Relaxed structures from a DFT study of these cases:
- the reaction HfBr* + F* + HBr(g) → HfBr2* + HF(g) at a top Hf atom (originally bonded to 6 F) on amorphous HfF4
- the reaction HfBr2* + 2 F* → Hf vacancy + HfF2Br2(g) at a top Hf atom (originally bonded to 6 F) on amorphous HfF4
- the reaction Hf* + 4 F* → Hf vacancy + HfF4(g) at a top Hf atom (originally bonded to 6 F) on amorphous HfF4
- the reaction Hf* + 4 F* + 2 HBr(g) → Hf vacancy + HfF2Br2(g) + 2 HF(g) at a top Hf atom (originally bonded to 6 F) on amorphous HfF4
- the reaction HfBr* + F* + SiBr4(g) → HfBr2* + SiFBr3(g) at a top Hf atom (originally bonded to 6 F) on amorphous HfF4
- the reaction Hf* + 4 F* + 2 SiBr4(g) → Hf vacancy + HfF2Br2(g) + 2 SiFBr3(g) at a top Hf atom (originally bonded to 6 F) on amorphous HfF4
- a top Hf atom (originally bonded to 6 F) carrying 1 Br (the surface has 1 F fewer) on amorphous HfF4
- a top Hf atom (originally bonded to 6 F) carrying 2 Br (the surface has 2 F fewer) on amorphous HfF4

They can include metastable forms and reference structures, such as a clean host or a free molecule. Learned potentials proposed many of the starting structures, and made any amorphous part.

A slab (Br2F82Hf21), relaxed in r2SCAN+rVV10 with the first 41 atoms held:
105
Lattice="11.8 0 0 0 11.8 0 0 0 30" pbc="T T F"
F 5.717 9.584 6
F 1.492 7.548 6.907
F 9.397 2.659 7.144
F 1.214 11.111 7.293
F 5.964 4.958 7.647
F 2.848 3.16 7.697
F 9.274 11.02 7.718
F 5.382 11.571 7.737
F 3.58 6.214 7.822
F 3.494 8.928 7.803
Hf 5.394 9.531 7.841
F 5.854 7.575 8.051
F 11.416 1.073 8.326
F 5.754 2.096 8.572
F 0.294 3.442 8.555
F 7.288 9.639 8.612
F 8.407 6.707 8.658
Hf 2.073 7.484 8.687
Hf 10.201 2.698 8.822
F 10.072 4.825 8.817
F 11.653 7.276 8.796
F 3.118 0.094 8.944
F 1.584 5.478 9.087
Hf 5.205 5.897 9.073
Hf 1.021 11.507 9.11
F 1.482 9.423 9.271
Hf 2.189 3.504 9.42
Hf 8.826 10.73 9.517
Hf 5.036 0.693 9.615
F 9.318 0.978 9.594
F 9.474 8.8 9.646
Hf 9.971 6.732 9.745
F 4.931 10.3 9.732
F 11.016 10.793 9.744
F 8.427 3.249 9.844
F 3.878 7.447 9.807
F 1.375 1.622 9.867
F 7.02 11.754 9.894
F 3.743 4.77 10.005
F 3.712 2.307 10.123
F 6.196 4.356 10.172
F 6.277 6.847 10.534
F 10.864 2.768 10.878
F 1.658 7.33 10.861
F 10.909 5.324 10.991
F 1.718 11.217 11.13
F 6.02 1.927 11.169
F 11.082 7.762 11.249
F 1.29 3.803 11.307
F 8.682 6.65 11.332
F 4.146 0.24 11.474
Hf 7.341 3.403 11.54
F 7.396 8.91 11.534
F 9.026 11.048 11.598
F 8.409 1.654 12.018
F 11.289 0.405 12.12
F 9.148 4.086 12.207
F 6.882 5.178 12.376
Hf 11.33 3.99 12.482
Hf 6.977 7.287 12.495
F 2.309 9.232 12.488
F 4.935 7.179 12.631
Hf 0.807 7.78 12.629
F 0.622 5.714 12.817
F 11.568 9.571 12.81
Hf 2.885 11.158 12.791
F 4.638 10.108 12.869
F 2.372 1.372 13.024
Hf 9.673 0.493 13.118
F 4.189 4.456 13.271
F 10.513 2.39 13.461
F 6.785 2.952 13.501
F 2.516 6.927 13.539
F 10.894 7.345 13.681
F 4.605 1.483 13.806
F 1.107 3.391 13.75
F 8.491 6.978 13.862
F 6.682 8.817 13.929
F 9.483 10.433 14.03
F 6.559 11.537 13.968
F 1.261 11.083 14.056
F 10.414 4.886 14.182
Hf 3.089 2.899 14.304
F 6.152 6.259 14.433
Hf 4.175 6.267 14.504
F 8.374 1.233 14.617
F 0.984 8.577 14.661
F 10.932 0.284 14.787
F 3.564 10.994 14.786
F 4.243 8.382 14.862
Hf 5.417 10.071 14.903
Hf 11.411 10.075 14.899
Hf 6.372 1.65 15.048
F 2.809 4.742 15.156
Hf 9.967 6.524 15.341
F 4.905 3.107 15.441
F 10.15 8.563 15.685
F 2.497 1.956 15.801
F 5.502 0.123 16.06
F 4.317 6.329 16.375
F 6.196 9.443 16.494
F 7.098 2.312 16.64
Br 0.195 6.09 16.692
F 0.158 10.38 16.662
Br 8.193 5.74 16.849

A slab (Br2F82Hf21), relaxed in r2SCAN+rVV10 with the first 41 atoms held:
105
Lattice="11.8 0 0 0 11.8 0 0 0 30" pbc="T T F"
F 5.717 9.584 6
F 1.492 7.548 6.907
F 9.397 2.659 7.144
F 1.214 11.111 7.293
F 5.964 4.958 7.647
F 2.848 3.16 7.697
F 9.274 11.02 7.718
F 5.382 11.571 7.737
F 3.58 6.214 7.822
F 3.494 8.928 7.803
Hf 5.394 9.531 7.841
F 5.854 7.575 8.051
F 11.416 1.073 8.326
F 5.754 2.096 8.572
F 0.294 3.442 8.555
F 7.288 9.639 8.612
F 8.407 6.707 8.658
Hf 2.073 7.484 8.687
Hf 10.201 2.698 8.822
F 10.072 4.825 8.817
F 11.653 7.276 8.796
F 3.118 0.094 8.944
F 1.584 5.478 9.087
Hf 5.205 5.897 9.073
Hf 1.021 11.507 9.11
F 1.482 9.423 9.271
Hf 2.189 3.504 9.42
Hf 8.826 10.73 9.517
Hf 5.036 0.693 9.615
F 9.318 0.978 9.594
F 9.474 8.8 9.646
Hf 9.971 6.732 9.745
F 4.931 10.3 9.732
F 11.016 10.793 9.744
F 8.427 3.249 9.844
F 3.878 7.447 9.807
F 1.375 1.622 9.867
F 7.02 11.754 9.894
F 3.743 4.77 10.005
F 3.712 2.307 10.123
F 6.196 4.356 10.172
F 6.278 6.847 10.532
F 10.865 2.768 10.877
F 1.658 7.331 10.86
F 10.91 5.324 10.99
F 1.717 11.219 11.131
F 6.02 1.926 11.168
F 11.083 7.761 11.248
F 1.291 3.804 11.306
F 8.684 6.65 11.333
F 4.145 0.241 11.474
Hf 7.341 3.403 11.541
F 7.397 8.91 11.531
F 9.024 11.049 11.598
F 8.409 1.654 12.018
F 11.287 0.403 12.12
F 9.148 4.085 12.206
F 6.883 5.179 12.378
Hf 11.331 3.99 12.482
Hf 6.977 7.289 12.493
F 2.311 9.232 12.488
F 4.937 7.178 12.629
Hf 0.808 7.78 12.629
F 0.62 5.715 12.817
F 11.57 9.571 12.808
Hf 2.885 11.159 12.792
F 4.639 10.11 12.87
F 2.372 1.372 13.028
Hf 9.672 0.492 13.119
F 4.19 4.452 13.273
F 10.515 2.388 13.46
F 6.784 2.95 13.502
F 2.518 6.926 13.533
F 1.108 3.392 13.75
F 10.891 7.348 13.68
F 4.604 1.477 13.811
F 8.488 6.976 13.863
F 6.681 8.817 13.925
F 9.483 10.43 14.029
F 6.563 11.535 13.972
F 1.259 11.082 14.055
F 10.413 4.885 14.178
Hf 3.089 2.899 14.306
F 6.149 6.26 14.439
Hf 4.174 6.268 14.506
F 8.375 1.233 14.619
F 0.985 8.575 14.659
F 10.93 0.282 14.789
F 3.56 10.986 14.788
F 4.244 8.38 14.864
Hf 5.417 10.071 14.904
Hf 11.411 10.073 14.898
Hf 6.372 1.647 15.051
F 2.808 4.743 15.154
Hf 9.968 6.523 15.339
F 4.908 3.106 15.441
F 10.15 8.561 15.688
F 2.494 1.968 15.809
F 5.495 0.12 16.06
F 4.306 6.329 16.379
F 6.208 9.445 16.49
F 7.092 2.292 16.652
Br 0.203 6.08 16.677
F 0.163 10.378 16.66
Br 8.201 5.727 16.85

A slab (Br2F82Hf21), relaxed in r2SCAN+rVV10 with the first 41 atoms held:
105
Lattice="11.8 0 0 0 11.8 0 0 0 30" pbc="T T F"
F 5.717 9.584 6
F 1.492 7.548 6.907
F 9.397 2.659 7.144
F 1.214 11.111 7.293
F 5.964 4.958 7.647
F 2.848 3.16 7.697
F 9.274 11.02 7.718
F 5.382 11.571 7.737
F 3.58 6.214 7.822
F 3.494 8.928 7.803
Hf 5.394 9.531 7.841
F 5.854 7.575 8.051
F 11.416 1.073 8.326
F 5.754 2.096 8.572
F 0.294 3.442 8.555
F 7.288 9.639 8.612
F 8.407 6.707 8.658
Hf 2.073 7.484 8.687
Hf 10.201 2.698 8.822
F 10.072 4.825 8.817
F 11.653 7.276 8.796
F 3.118 0.094 8.944
F 1.584 5.478 9.087
Hf 5.205 5.897 9.073
Hf 1.021 11.507 9.11
F 1.482 9.423 9.271
Hf 2.189 3.504 9.42
Hf 8.826 10.73 9.517
Hf 5.036 0.693 9.615
F 9.318 0.978 9.594
F 9.474 8.8 9.646
Hf 9.971 6.732 9.745
F 4.931 10.3 9.732
F 11.016 10.793 9.744
F 8.427 3.249 9.844
F 3.878 7.447 9.807
F 1.375 1.622 9.867
F 7.02 11.754 9.894
F 3.743 4.77 10.005
F 3.712 2.307 10.123
F 6.196 4.356 10.172
F 6.271 6.844 10.539
F 10.882 2.759 10.865
F 1.619 7.357 10.879
F 10.926 5.313 10.964
F 1.749 11.21 11.122
F 6.016 1.921 11.162
F 1.303 3.851 11.306
F 8.665 6.613 11.317
F 11.026 7.73 11.347
F 4.18 0.238 11.468
Hf 7.338 3.39 11.539
F 7.408 8.887 11.558
F 9.017 11.043 11.588
F 8.406 1.643 12.011
F 11.287 0.409 12.088
F 9.147 4.074 12.18
F 6.869 5.152 12.39
Hf 11.333 3.985 12.463
Hf 6.975 7.26 12.5
F 2.353 9.23 12.499
F 4.935 7.145 12.633
Hf 0.805 7.807 12.671
F 11.652 9.619 12.802
Hf 2.922 11.166 12.782
F 2.401 1.415 12.939
F 0.51 5.775 12.871
F 4.68 10.113 12.87
Hf 9.684 0.484 13.106
F 4.189 4.425 13.264
F 10.518 2.385 13.44
F 6.757 2.905 13.494
F 2.5 6.887 13.533
F 1.108 3.402 13.728
F 4.578 1.375 13.833
F 8.504 6.897 13.847
F 10.907 7.559 13.928
F 6.689 8.769 13.953
F 9.569 10.412 13.966
F 1.278 11.197 13.983
F 6.594 11.48 14.005
F 10.4 4.856 14.126
Hf 3.084 2.872 14.286
F 6.15 6.232 14.449
Hf 4.17 6.234 14.504
F 8.377 1.223 14.605
F 1.096 8.651 14.684
F 10.929 0.308 14.791
F 4.236 8.334 14.849
F 3.532 10.896 14.79
Hf 5.406 10.024 14.917
Hf 11.506 10.129 14.905
Hf 6.368 1.587 15.041
F 2.801 4.713 15.149
F 4.902 3.055 15.414
Hf 9.894 6.399 15.369
F 2.455 1.928 15.766
F 5.465 0.066 16.052
F 11.555 6.084 16.195
F 4.317 6.288 16.374
Br 9.746 8.79 16.525
F 6.15 9.38 16.52
F 0.496 10.594 16.537
F 7.057 2.177 16.674
Br 8.271 5.247 16.814

A slab (Br2F82Hf21), relaxed in r2SCAN+rVV10 with the first 41 atoms held:
105
Lattice="11.8 0 0 0 11.8 0 0 0 30" pbc="T T F"
F 5.717 9.584 6
F 1.492 7.548 6.907
F 9.397 2.659 7.144
F 1.214 11.111 7.293
F 5.964 4.958 7.647
F 2.848 3.16 7.697
F 9.274 11.02 7.718
F 5.382 11.571 7.737
F 3.58 6.214 7.822
F 3.494 8.928 7.803
Hf 5.394 9.531 7.841
F 5.854 7.575 8.051
F 11.416 1.073 8.326
F 5.754 2.096 8.572
F 0.294 3.442 8.555
F 7.288 9.639 8.612
F 8.407 6.707 8.658
Hf 2.073 7.484 8.687
Hf 10.201 2.698 8.822
F 10.072 4.825 8.817
F 11.653 7.276 8.796
F 3.118 0.094 8.944
F 1.584 5.478 9.087
Hf 5.205 5.897 9.073
Hf 1.021 11.507 9.11
F 1.482 9.423 9.271
Hf 2.189 3.504 9.42
Hf 8.826 10.73 9.517
Hf 5.036 0.693 9.615
F 9.318 0.978 9.594
F 9.474 8.8 9.646
Hf 9.971 6.732 9.745
F 4.931 10.3 9.732
F 11.016 10.793 9.744
F 8.427 3.249 9.844
F 3.878 7.447 9.807
F 1.375 1.622 9.867
F 7.02 11.754 9.894
F 3.743 4.77 10.005
F 3.712 2.307 10.123
F 6.196 4.356 10.172
F 6.267 6.846 10.54
F 10.883 2.756 10.866
F 1.617 7.356 10.88
F 10.927 5.309 10.962
F 1.743 11.209 11.122
F 6.017 1.922 11.163
F 1.304 3.845 11.307
F 8.661 6.609 11.31
F 11.022 7.719 11.358
F 4.173 0.237 11.467
Hf 7.338 3.393 11.538
F 7.41 8.89 11.554
F 9.019 11.048 11.584
F 8.407 1.645 12.01
F 11.293 0.408 12.093
F 9.149 4.072 12.178
F 6.869 5.157 12.392
Hf 11.336 3.984 12.463
Hf 6.977 7.265 12.501
F 2.35 9.227 12.497
F 4.939 7.145 12.643
Hf 0.809 7.8 12.675
F 11.643 9.604 12.805
Hf 2.916 11.163 12.782
F 0.521 5.767 12.864
F 4.675 10.115 12.869
F 2.4 1.406 12.951
Hf 9.685 0.487 13.103
F 4.193 4.432 13.265
F 10.523 2.387 13.443
F 6.768 2.916 13.494
F 2.503 6.886 13.542
F 1.113 3.405 13.731
F 4.593 1.4 13.822
F 8.514 6.92 13.83
F 10.935 7.531 13.961
F 6.688 8.777 13.952
F 9.565 10.414 13.952
F 1.272 11.183 13.993
F 6.594 11.489 14.002
F 10.388 4.872 14.116
Hf 3.093 2.874 14.287
Hf 4.178 6.241 14.514
F 6.158 6.236 14.469
F 8.384 1.221 14.603
F 1.103 8.662 14.685
F 10.927 0.299 14.793
F 4.238 8.348 14.844
F 3.543 10.923 14.789
Hf 5.409 10.037 14.915
Hf 11.492 10.12 14.903
Hf 6.377 1.605 15.044
F 2.82 4.71 15.16
F 4.903 3.062 15.42
Hf 9.871 6.39 15.382
F 2.47 1.921 15.764
F 5.483 0.086 16.059
F 8.455 5.528 16.25
F 4.29 6.322 16.385
Br 9.65 8.794 16.485
F 6.141 9.396 16.524
F 7.091 2.249 16.644
F 0.448 10.554 16.559
Br 0.051 5.815 16.763
